Relaxed crystal structures

TiS5 (Cmcm), relaxed in r2SCAN+D4:
{"group": "Cmcm", "cell": {"a": 3.346, "b": 12.909, "c": 11.36}, "sites": [["Ti", "4c", 0, 0.1802, 0.25], ["S", "4c", 0, 0.8185, 0.25], ["S", "8f", 0, 0.2789, 0.0582], ["S", "8f", 0, 0.4354, 0.6597]]}
